Relaxed structures: Fm-3m Th(100) on Pnma TiSi(210)

4 cells of Th(100) on 1 of TiSi(210), with [001] along [001]; the film is strained by −0.7% and −3.0% in the plane and +4.2% along its normal. The learned potential PET-MAD placed the film on the substrate, for up to three pairs of terminations. DFT then relaxed up to 6 Å on each side of the interface, with the rest of the substrate held and the rest of the film rigid, and the same atoms of each slab alone.

The interface (Si20Th20Ti20), relaxed in r2SCAN+rVV10:
60
Lattice="4.9881 0 0 0 9.7399 0 0 0 38.4" pbc="T T F"
Si 0.737 1.668 7.66
Si 1.755 6.538 7.659
Ti 1.88 4.033 8.099
Ti 0.613 8.901 8.098
Si 4.323 3.433 8.373
Si 3.159 8.303 8.371
Ti 3.141 1.139 8.516
Ti 4.34 6.01 8.519
Si 0.66 4.338 10.243
Si 1.832 9.208 10.241
Ti 0.654 1.777 10.329
Ti 1.839 6.647 10.328
Ti 3.108 3.752 10.839
Ti 4.372 8.623 10.84
Si 3.243 1.203 11.019
Si 4.238 6.073 11.019
Si 1.772 2.121 12.634
Si 0.722 6.991 12.634
Ti 0.639 4.425 12.78
Ti 1.855 9.295 12.78
Ti 4.349 1.549 13.272
Ti 3.133 6.419 13.272
Si 3.215 3.854 13.414
Si 4.267 8.724 13.415
Si 1.772 4.793 15.059
Si 0.722 9.663 15.059
Ti 1.877 2.232 15.196
Ti 0.618 7.102 15.196
Ti 4.357 4.229 15.7
Ti 3.126 9.099 15.7
Si 4.294 1.66 15.825
Si 3.188 6.53 15.825
Si 0.747 2.6 17.515
Si 1.747 7.47 17.515
Ti 0.602 0.054 17.622
Ti 1.892 4.924 17.621
Ti 3.171 2.038 18.034
Ti 4.312 6.907 18.034
Si 4.347 4.344 18.288
Si 3.136 9.213 18.289
Th 1.133 2.73 20.483
Th 1.355 7.601 20.483
Th 3.691 0.327 20.941
Th 3.782 5.193 20.939
Th 1.249 0.345 23.372
Th 3.742 2.799 23.4
Th 1.235 5.225 23.371
Th 3.729 7.67 23.394
Th 3.739 0.335 25.895
Th 1.245 2.77 25.895
Th 3.739 5.205 25.895
Th 1.245 7.64 25.895
Th 1.245 0.337 28.48
Th 3.739 2.772 28.48
Th 1.245 5.207 28.48
Th 3.739 7.642 28.48
Th 3.725 0.341 30.903
Th 1.231 2.776 30.903
Th 3.725 5.211 30.903
Th 1.231 7.646 30.903

The strained slab of Fm-3m Th(100) alone (Th20), relaxed in r2SCAN+rVV10:
20
Lattice="4.9881 0 0 0 9.7399 0 0 0 23.04" pbc="T T F"
Th 3.74 0.252 6.42
Th 1.246 2.687 6.42
Th 3.74 5.123 6.42
Th 1.246 7.558 6.419
Th 1.245 0.252 8.934
Th 3.74 2.687 8.936
Th 1.246 5.123 8.934
Th 3.74 7.558 8.937
Th 3.741 0.252 11.484
Th 1.247 2.687 11.484
Th 3.741 5.121 11.484
Th 1.247 7.556 11.484
Th 1.247 0.254 14.069
Th 3.741 2.689 14.069
Th 1.247 5.124 14.069
Th 3.741 7.559 14.069
Th 3.727 0.258 16.491
Th 1.233 2.693 16.491
Th 3.727 5.128 16.491
Th 1.233 7.563 16.491
